Relaxed structures from a DFT study of C on B's site next to interstitial H in BN (P63/mmc); at the measured lattice

They can include metastable forms, forms that only their symmetry keeps from distorting, and reference structures, such as a clean host or a free molecule. Many lattices were held, and may come from another functional. Learned potentials proposed many of the starting structures, and made any amorphous part.

A supercell with the defect (47 B, 1 C, 1 H and 48 N atoms), relaxed in r2SCAN:
97
Lattice="7.512 0 6.661 -7.512 0 6.661 0 -8.6741 -6.661" pbc="T T T"
B 0.01 -7.239 -5.138
H -0.009 -5.79 -3.077
C -0.012 -5.788 -1.989
B -3.767 -7.957 -1.675
B 3.743 -7.957 -1.674
N -2.514 -7.233 -1.673
N 2.491 -7.233 -1.672
N -0.012 -2.899 -1.673
B -1.258 -7.941 -1.621
B 1.234 -7.941 -1.619
N -0.012 -7.21 -1.594
B -2.501 -5.79 -1.627
B 2.477 -5.789 -1.627
N -1.243 -5.077 -1.597
N 1.221 -5.077 -1.598
B -1.255 -3.633 -1.624
B 1.231 -3.632 -1.624
N -6.252 -7.959 1.585
N -3.748 -7.96 1.65
N 6.27 -7.959 1.586
B -4.998 -7.237 1.605
B 5.017 -7.237 1.606
N -5 -5.791 1.591
N 5.018 -5.791 1.589
B -3.745 -5.068 1.641
B 3.765 -5.068 1.64
B -1.242 -0.731 1.636
B 1.261 -0.731 1.636
N -1.244 -7.96 1.674
N 1.261 -7.96 1.674
N 3.766 -7.959 1.65
B -2.494 -7.236 1.665
B 0.01 -7.235 1.675
B 2.513 -7.236 1.665
N -2.496 -5.791 1.668
N 0.009 -5.791 1.69
N 2.514 -5.791 1.667
B -1.241 -5.069 1.676
B 1.26 -5.069 1.676
N -3.747 -3.623 1.657
N -1.243 -3.622 1.678
N 1.261 -3.622 1.678
N 3.765 -3.623 1.655
B -2.493 -2.899 1.67
B 0.01 -2.9 1.673
B 2.513 -2.9 1.669
N -2.494 -1.453 1.664
N 0.009 -1.453 1.651
N 2.512 -1.453 1.664
B -1.265 -7.957 4.971
B 1.241 -7.957 4.971
N -2.517 -7.233 4.98
N -0.011 -7.233 4.963
N 2.494 -7.233 4.979
B -2.522 -5.787 4.996
B -0.012 -5.787 4.97
B 2.498 -5.787 4.996
N -3.777 -5.064 5.035
N -1.266 -5.063 4.981
N 1.244 -5.063 4.98
N 3.755 -5.064 5.036
B -3.771 -3.619 5.032
B -1.265 -3.617 4.999
B 1.241 -3.617 4.998
B 3.747 -3.619 5.033
N -5.025 -2.905 5.043
N -2.516 -2.893 5.016
N -0.011 -2.893 5.005
N 2.494 -2.893 5.014
N 5.003 -2.905 5.045
B -5.023 -1.456 5.008
B 4.999 -1.456 5.009
B -2.514 -1.445 5.023
B -0.012 -1.446 5.038
B 2.49 -1.445 5.024
N -3.769 -0.73 5.003
N -1.259 -0.717 5.048
N 3.746 -0.729 5.003
N 6.249 -0.73 4.981
N 1.237 -0.718 5.051
N 0.009 -5.791 8.112
B -1.244 -5.067 8.188
B 1.264 -5.067 8.189
N -1.243 -3.623 8.252
N 1.261 -3.623 8.254
B -2.495 -2.9 8.301
B 0.01 -2.899 8.271
B 2.514 -2.899 8.302
N -2.495 -1.455 8.326
N 0.009 -1.455 8.314
N 2.513 -1.454 8.326
B -3.747 -0.731 8.322
B -1.242 -0.731 8.325
B 1.262 -0.73 8.325
B 3.766 -0.731 8.323
B -0.012 -1.454 11.64
N 1.24 -0.73 11.642

A supercell with the defect (47 B, 1 C, 1 H and 48 N atoms), relaxed in HSE06:
97
Lattice="7.512 0 6.661 -7.512 0 6.661 0 -8.6741 -6.661" pbc="T T T"
B 0.01 -7.239 -5.13
H -0.01 -5.789 -3.07
C -0.012 -5.788 -1.984
B -3.766 -7.956 -1.673
B 3.743 -7.956 -1.672
N -2.514 -7.232 -1.67
N 2.491 -7.232 -1.669
N -0.012 -2.899 -1.67
B -1.257 -7.94 -1.622
B 1.234 -7.941 -1.62
N -0.012 -7.207 -1.597
B -2.5 -5.789 -1.627
B 2.476 -5.789 -1.627
N -1.242 -5.078 -1.6
N 1.219 -5.077 -1.601
B -1.255 -3.633 -1.624
B 1.231 -3.632 -1.625
N -6.252 -7.959 1.589
N -3.748 -7.96 1.648
N 3.766 -7.96 1.649
N 6.27 -7.959 1.589
B -4.998 -7.237 1.607
B 5.017 -7.237 1.608
N -5 -5.791 1.593
N 5.018 -5.791 1.592
B -3.745 -5.069 1.639
B 3.765 -5.069 1.639
N 0.009 -1.454 1.649
B -1.242 -0.732 1.635
B 1.261 -0.732 1.635
N -1.244 -7.96 1.67
N 1.261 -7.96 1.671
B -2.494 -7.237 1.662
B 0.01 -7.235 1.672
B 2.513 -7.237 1.663
N -2.496 -5.792 1.665
N 0.009 -5.791 1.687
N 2.513 -5.792 1.665
B -1.241 -5.069 1.672
B 1.26 -5.069 1.673
N -3.747 -3.623 1.653
N -1.243 -3.623 1.673
N 1.261 -3.623 1.674
N 3.765 -3.623 1.652
B -2.493 -2.9 1.665
B 0.01 -2.9 1.669
B 2.513 -2.9 1.665
N -2.494 -1.454 1.66
N 2.512 -1.454 1.661
B -1.265 -7.956 4.975
B 1.241 -7.956 4.975
N -2.517 -7.233 4.983
N -0.011 -7.233 4.969
N 2.494 -7.233 4.982
B -2.522 -5.786 4.998
B -0.012 -5.786 4.976
B 2.499 -5.786 4.998
N -3.778 -5.064 5.033
N -1.266 -5.063 4.985
N 1.244 -5.063 4.984
N 3.756 -5.064 5.035
B -3.77 -3.618 5.03
B -1.265 -3.616 5.001
B 1.241 -3.616 5
B 3.747 -3.619 5.031
N -5.025 -2.905 5.04
N -2.516 -2.892 5.015
N -0.011 -2.892 5.006
N 2.494 -2.892 5.014
N 5.003 -2.905 5.042
B -5.023 -1.456 5.008
B 4.999 -1.456 5.009
B -2.513 -1.445 5.021
B -0.012 -1.445 5.035
B 2.49 -1.445 5.022
N -3.769 -0.729 5.003
N -1.259 -0.717 5.045
N 1.237 -0.717 5.048
N 3.746 -0.729 5.003
N 6.249 -0.729 4.983
N 0.009 -5.791 8.128
B -1.245 -5.067 8.195
B 1.264 -5.067 8.196
N -1.243 -3.624 8.254
N 1.261 -3.624 8.256
B -2.495 -2.9 8.299
B 0.01 -2.899 8.271
B 2.514 -2.9 8.3
N -2.495 -1.455 8.322
N 0.009 -1.455 8.311
N 2.513 -1.455 8.322
B -3.747 -0.731 8.32
B -1.243 -0.731 8.321
B 1.262 -0.731 8.322
B 3.766 -0.731 8.319
B -0.012 -1.454 11.643
N 1.24 -0.729 11.644

A supercell with the defect (47 B, 1 C, 1 H and 48 N atoms), relaxed in PBEsol:
97
Lattice="7.512 0 6.661 -7.512 0 6.661 0 -8.6741 -6.661" pbc="T T T"
B 0.012 -7.239 -5.146
H -0.011 -5.791 -3.097
C -0.014 -5.789 -1.993
B -3.768 -7.958 -1.672
B 3.74 -7.957 -1.672
N -2.516 -7.234 -1.672
N 2.49 -7.233 -1.671
N -0.014 -2.9 -1.675
B -1.259 -7.94 -1.617
B 1.231 -7.94 -1.615
N -0.014 -7.206 -1.599
B -2.501 -5.79 -1.625
B 2.474 -5.79 -1.624
N -1.241 -5.08 -1.603
N 1.215 -5.079 -1.604
B -1.256 -3.635 -1.623
B 1.228 -3.634 -1.623
N -6.25 -7.959 1.576
N -3.746 -7.959 1.646
N 3.768 -7.959 1.647
N 6.272 -7.958 1.577
B -4.996 -7.236 1.598
B 5.019 -7.236 1.599
N -4.998 -5.79 1.582
N 5.02 -5.79 1.581
B -3.743 -5.067 1.636
B 3.767 -5.067 1.635
N 0.011 -1.453 1.646
B -1.24 -0.73 1.63
B 1.263 -0.73 1.63
N -1.242 -7.959 1.675
N 1.263 -7.959 1.675
B -2.492 -7.236 1.664
B 0.012 -7.235 1.678
B 2.515 -7.236 1.664
N -2.494 -5.791 1.667
N 0.011 -5.79 1.694
N 2.515 -5.79 1.666
B -1.239 -5.068 1.678
B 1.262 -5.068 1.678
N -3.745 -3.622 1.653
N -1.241 -3.622 1.678
N 1.263 -3.622 1.678
N 3.767 -3.622 1.651
B -2.491 -2.899 1.667
B 0.012 -2.899 1.672
B 2.515 -2.899 1.667
N -2.492 -1.453 1.66
N 2.514 -1.453 1.661
B -1.267 -7.958 4.971
B 1.239 -7.958 4.971
N -2.519 -7.234 4.982
N -0.013 -7.234 4.964
N 2.493 -7.234 4.981
B -2.525 -5.787 5.002
B -0.014 -5.787 4.974
B 2.497 -5.787 5.001
N -3.781 -5.065 5.043
N -1.268 -5.064 4.987
N 1.243 -5.064 4.985
N 3.755 -5.065 5.043
B -3.773 -3.619 5.041
B -1.267 -3.617 5.008
B 1.239 -3.617 5.007
B 3.745 -3.62 5.041
N -2.518 -2.893 5.026
N -0.013 -2.893 5.014
N 2.492 -2.893 5.023
B -5.025 -1.458 5.013
B 4.997 -1.458 5.013
B -2.515 -1.445 5.032
B -0.014 -1.446 5.048
B 2.487 -1.445 5.032
N -3.771 -0.731 5.008
N 3.744 -0.73 5.008
N 6.247 -0.731 4.98
N -5.028 -2.907 5.05
N 5.002 -2.907 5.052
N -1.26 -0.717 5.057
N 1.234 -0.717 5.061
N 0.011 -5.79 8.113
B -1.243 -5.066 8.18
B 1.267 -5.066 8.182
N -1.241 -3.623 8.244
N 1.263 -3.622 8.247
B -2.493 -2.899 8.295
B 0.012 -2.898 8.264
B 2.516 -2.899 8.297
N -2.493 -1.454 8.322
N 0.011 -1.454 8.311
N 2.515 -1.454 8.323
B -3.745 -0.73 8.319
B -1.24 -0.73 8.323
B 1.264 -0.73 8.323
B 3.768 -0.73 8.32
B -0.014 -1.455 11.639
N 1.239 -0.73 11.642

A supercell with the defect (47 B, 1 C, 1 H and 48 N atoms), relaxed in RPBE:
97
Lattice="7.512 0 6.661 -7.512 0 6.661 0 -8.6741 -6.661" pbc="T T T"
B 0.01 -7.239 -5.144
H -0.009 -5.79 -3.087
C -0.012 -5.788 -1.995
B -3.767 -7.957 -1.681
B 3.742 -7.957 -1.68
N -2.515 -7.233 -1.679
N 2.491 -7.233 -1.678
N -0.012 -2.899 -1.678
B -1.258 -7.941 -1.622
B 1.233 -7.941 -1.62
N -0.012 -7.208 -1.595
B -2.501 -5.79 -1.629
B 2.476 -5.789 -1.629
N -1.243 -5.078 -1.598
N 1.219 -5.077 -1.599
B -1.255 -3.633 -1.624
B 1.23 -3.633 -1.625
N -6.251 -7.959 1.583
N 6.27 -7.959 1.584
B -4.997 -7.237 1.605
B 5.018 -7.237 1.606
N -4.999 -5.791 1.589
N 5.018 -5.791 1.588
B -3.745 -5.068 1.645
B 3.766 -5.068 1.644
B -1.241 -0.731 1.64
B 1.262 -0.731 1.64
N -3.747 -7.96 1.655
N -1.243 -7.96 1.678
N 1.262 -7.96 1.677
N 3.766 -7.959 1.655
B -2.494 -7.236 1.669
B 0.01 -7.235 1.678
B 2.514 -7.236 1.669
N -2.495 -5.791 1.672
N 0.009 -5.791 1.692
N 2.514 -5.791 1.671
B -1.241 -5.069 1.681
B 1.261 -5.069 1.681
N -3.747 -3.623 1.665
N -1.243 -3.622 1.684
N 1.261 -3.622 1.684
N 3.766 -3.623 1.664
B -2.493 -2.899 1.678
B 0.01 -2.9 1.68
B 2.513 -2.9 1.678
N -2.494 -1.453 1.672
N 0.009 -1.453 1.657
N 2.513 -1.453 1.673
B -1.265 -7.957 4.962
B 1.24 -7.957 4.962
N -2.517 -7.233 4.971
N -0.012 -7.233 4.952
N 2.494 -7.233 4.97
B -2.523 -5.787 4.99
B -0.012 -5.786 4.959
B 2.498 -5.787 4.989
N -3.778 -5.064 5.034
N -1.267 -5.063 4.971
N 1.244 -5.063 4.969
N 3.755 -5.064 5.035
B -3.771 -3.619 5.033
B -1.265 -3.617 4.993
B 1.24 -3.617 4.992
B 3.746 -3.619 5.033
N -5.026 -2.905 5.046
N -2.516 -2.893 5.014
N -0.011 -2.893 5
N 2.493 -2.893 5.013
N 5.002 -2.905 5.048
B -5.023 -1.457 5.007
B 4.998 -1.457 5.008
B -2.514 -1.445 5.022
B -0.012 -1.446 5.038
B 2.489 -1.445 5.024
N -3.769 -0.73 5.001
N -1.259 -0.717 5.049
N 3.746 -0.73 5.001
N 1.236 -0.717 5.054
N 0.01 -5.791 8.102
B -1.244 -5.066 8.183
B 1.265 -5.067 8.185
N -1.242 -3.623 8.253
N 1.261 -3.623 8.255
B -2.494 -2.9 8.307
B 0.01 -2.899 8.273
B 2.515 -2.9 8.309
N -2.495 -1.455 8.335
N 0.01 -1.455 8.32
N 2.514 -1.454 8.334
B -3.746 -0.731 8.33
B -1.242 -0.731 8.331
B 1.262 -0.731 8.331
B 3.767 -0.731 8.33
B -0.013 -1.454 11.635
N -1.264 -0.73 11.636
N 1.24 -0.73 11.636
